Relaxed surfaces of Pt3Al (P4/mbm)

Miller indices refer to the conventional cell with roughly a = 5.5 Å, c = 7.8 Å. A slab's termination, or an adsorbate's site, needn't be the most stable one. Unless it was free, the lattice is the bulk crystal's, which may come from another functional.

A (101) slab with H added as an adsorbate (8 Al, 1 H and 24 Pt atoms), relaxed in RPBE with the first 16 atoms held:
33
Lattice="5.543 0 0 0 9.7255 0 0 0 21.5918" pbc="T T F"
Pt 4.556 7.568 5.986
Pt 1.413 2.501 6.106
Pt 4.215 2.47 6.132
Al 2.766 4.749 6.141
Al 0.088 0.128 6.189
Pt 5.539 4.901 6.177
Pt 2.802 9.701 6.191
Pt 1.769 7.129 6.355
Pt 3.812 5.972 8.145
Al 5.534 3.271 8.266
Pt 1.363 0.947 8.405
Pt 4.136 0.918 8.441
Pt 2.758 3.369 8.438
Pt 0.029 8.179 8.422
Al 2.761 8.304 8.438
Pt 1.064 5.594 8.709
Pt 4.47 4.372 10.401
Pt 2.784 6.61 10.647
Al 2.8 1.672 10.687
Pt 5.518 1.801 10.677
Pt 4.191 9.034 10.687
Pt 1.423 9.075 10.653
Al 0.008 6.713 10.81
Pt 1.723 3.995 10.925
Pt 3.817 2.877 12.785
Al 5.497 0.116 12.889
Pt 2.812 0.258 12.95
Pt 0.045 5.079 12.897
Al 2.768 5.224 12.938
Pt 1.334 7.525 12.945
Pt 4.132 7.442 12.97
Pt 1.01 2.413 13.159
H 2.685 1.849 13.887

A (101) slab with H added as an adsorbate (8 Al, 1 H and 24 Pt atoms), relaxed in RPBE with the first 16 atoms held:
33
Lattice="5.543 0 0 0 9.7255 0 0 0 21.5918" pbc="T T F"
Pt 4.556 7.568 5.986
Pt 1.413 2.501 6.106
Pt 4.215 2.47 6.132
Al 2.766 4.749 6.141
Al 0.088 0.128 6.189
Pt 5.539 4.901 6.177
Pt 2.802 9.701 6.191
Pt 1.769 7.129 6.355
Pt 3.812 5.972 8.145
Al 5.534 3.271 8.266
Pt 1.363 0.947 8.405
Pt 4.136 0.918 8.441
Pt 2.758 3.369 8.438
Pt 0.029 8.179 8.422
Al 2.761 8.304 8.438
Pt 1.064 5.594 8.709
Pt 4.489 4.37 10.381
Al 2.795 1.669 10.642
Pt 1.416 9.05 10.638
Pt 5.504 1.791 10.689
Pt 2.795 6.594 10.654
Pt 4.187 9.026 10.684
Al 0.014 6.695 10.826
Pt 1.726 3.972 10.962
Pt 3.688 2.928 12.774
Al 5.516 0.053 12.877
Pt 2.736 0.294 12.88
Pt 0.002 5.099 12.919
Al 2.739 5.266 12.965
Pt 1.347 7.503 12.956
Pt 4.143 7.492 12.985
Pt 0.937 2.377 13.2
H 4.915 2.418 13.954

A (101) slab with H added as an adsorbate (8 Al, 1 H and 24 Pt atoms), relaxed in RPBE with the first 16 atoms held:
33
Lattice="5.543 0 0 0 9.7255 0 0 0 21.5918" pbc="T T F"
Pt 4.556 7.568 5.986
Pt 1.413 2.501 6.106
Pt 4.215 2.47 6.132
Al 2.766 4.749 6.141
Al 0.088 0.128 6.189
Pt 5.539 4.901 6.177
Pt 2.802 9.701 6.191
Pt 1.769 7.129 6.355
Pt 3.812 5.972 8.145
Al 5.534 3.271 8.266
Pt 1.363 0.947 8.405
Pt 4.136 0.918 8.441
Pt 2.758 3.369 8.438
Pt 0.029 8.179 8.422
Al 2.761 8.304 8.438
Pt 1.064 5.594 8.709
Pt 4.518 4.398 10.381
Al 2.819 1.671 10.655
Pt 0.022 1.821 10.66
Pt 2.794 6.61 10.655
Pt 4.21 9.041 10.69
Pt 1.433 9.072 10.652
Al 0.042 6.719 10.835
Pt 1.771 3.986 10.96
Pt 3.83 2.884 12.714
Al 5.498 0.15 12.891
Pt 2.836 0.304 12.907
Pt 0.071 5.099 12.916
Al 2.794 5.24 12.962
Pt 4.145 7.462 12.973
Pt 1.347 7.562 12.968
Pt 1.052 2.403 13.213
H 0.963 2.089 14.751

A (101) slab with OH added as an adsorbate (8 Al, 1 H, 1 O and 24 Pt atoms), relaxed in RPBE with the first 16 atoms held:
34
Lattice="5.543 0 0 0 9.7255 0 0 0 21.5918" pbc="T T F"
Pt 4.556 7.568 5.986
Pt 1.413 2.501 6.106
Pt 4.215 2.47 6.132
Al 2.766 4.749 6.141
Al 0.088 0.128 6.189
Pt 5.539 4.901 6.177
Pt 2.802 9.701 6.191
Pt 1.769 7.129 6.355
Pt 3.812 5.972 8.145
Al 5.534 3.271 8.266
Pt 1.363 0.947 8.405
Pt 4.136 0.918 8.441
Pt 2.758 3.369 8.438
Pt 0.029 8.179 8.422
Al 2.761 8.304 8.438
Pt 1.064 5.594 8.709
Pt 4.498 4.377 10.349
Al 2.749 1.686 10.619
Pt 0.008 1.815 10.649
Pt 1.403 9.059 10.636
Pt 2.785 6.607 10.663
Pt 4.176 9.053 10.679
Al 5.52 6.715 10.789
Pt 1.798 4.071 11.056
Pt 3.766 2.772 12.681
Al 5.421 0.117 12.892
Pt 2.691 0.252 12.897
Pt 5.401 5.078 12.852
Pt 1.265 7.48 12.914
Pt 4.068 7.495 12.967
Pt 0.947 2.39 13.105
Al 2.721 5.18 13.325
O 2.474 4.812 15.024
H 1.793 5.258 15.548

A (101) slab with OH added as an adsorbate (8 Al, 1 H, 1 O and 24 Pt atoms), relaxed in RPBE with the first 16 atoms held:
34
Lattice="5.543 0 0 0 9.7255 0 0 0 21.5918" pbc="T T F"
Pt 4.556 7.568 5.986
Pt 1.413 2.501 6.106
Pt 4.215 2.47 6.132
Al 2.766 4.749 6.141
Al 0.088 0.128 6.189
Pt 5.539 4.901 6.177
Pt 2.802 9.701 6.191
Pt 1.769 7.129 6.355
Pt 3.812 5.972 8.145
Al 5.534 3.271 8.266
Pt 1.363 0.947 8.405
Pt 4.136 0.918 8.441
Pt 2.758 3.369 8.438
Pt 0.029 8.179 8.422
Al 2.761 8.304 8.438
Pt 1.064 5.594 8.709
Pt 4.466 4.367 10.37
Pt 2.765 6.612 10.624
Al 2.774 1.645 10.666
Pt 5.482 1.775 10.697
Pt 4.212 9.028 10.748
Pt 1.422 9.099 10.674
Al 5.508 6.706 10.781
Pt 1.711 3.993 10.89
Pt 3.753 2.861 12.72
Pt 2.659 0.182 12.925
Pt 5.533 5.016 12.903
Pt 1.228 7.444 12.914
Al 2.664 5.154 12.97
Pt 4.022 7.309 12.951
Al 0.013 0.091 13.09
Pt 1.025 2.462 13.085
O 4.391 0.212 14.518
H 4.407 1.079 14.965

A (101) slab (8 Al and 24 Pt atoms), relaxed in RPBE with the first 16 atoms held:
32
Lattice="5.543 0 0 0 9.7255 0 0 0 21.5918" pbc="T T F"
Pt 4.556 7.568 5.986
Pt 1.413 2.501 6.106
Pt 4.215 2.47 6.132
Al 2.766 4.749 6.141
Al 0.088 0.128 6.189
Pt 5.539 4.901 6.177
Pt 2.802 9.701 6.191
Pt 1.769 7.129 6.355
Pt 3.812 5.972 8.145
Al 5.534 3.271 8.266
Pt 1.363 0.947 8.405
Pt 4.136 0.918 8.441
Pt 2.758 3.369 8.438
Pt 0.029 8.179 8.422
Al 2.761 8.304 8.438
Pt 1.064 5.594 8.709
Pt 4.485 4.378 10.385
Al 2.778 1.667 10.651
Pt 5.516 1.793 10.667
Pt 2.792 6.606 10.65
Pt 1.406 9.05 10.651
Pt 4.181 9.031 10.685
Al 0.011 6.703 10.828
Pt 1.734 4.003 10.944
Pt 3.772 2.831 12.735
Al 5.464 0.113 12.9
Pt 2.736 0.266 12.899
Pt 0.002 5.064 12.914
Al 2.798 5.222 12.936
Pt 1.345 7.484 12.961
Pt 4.147 7.479 12.985
Pt 0.986 2.402 13.102
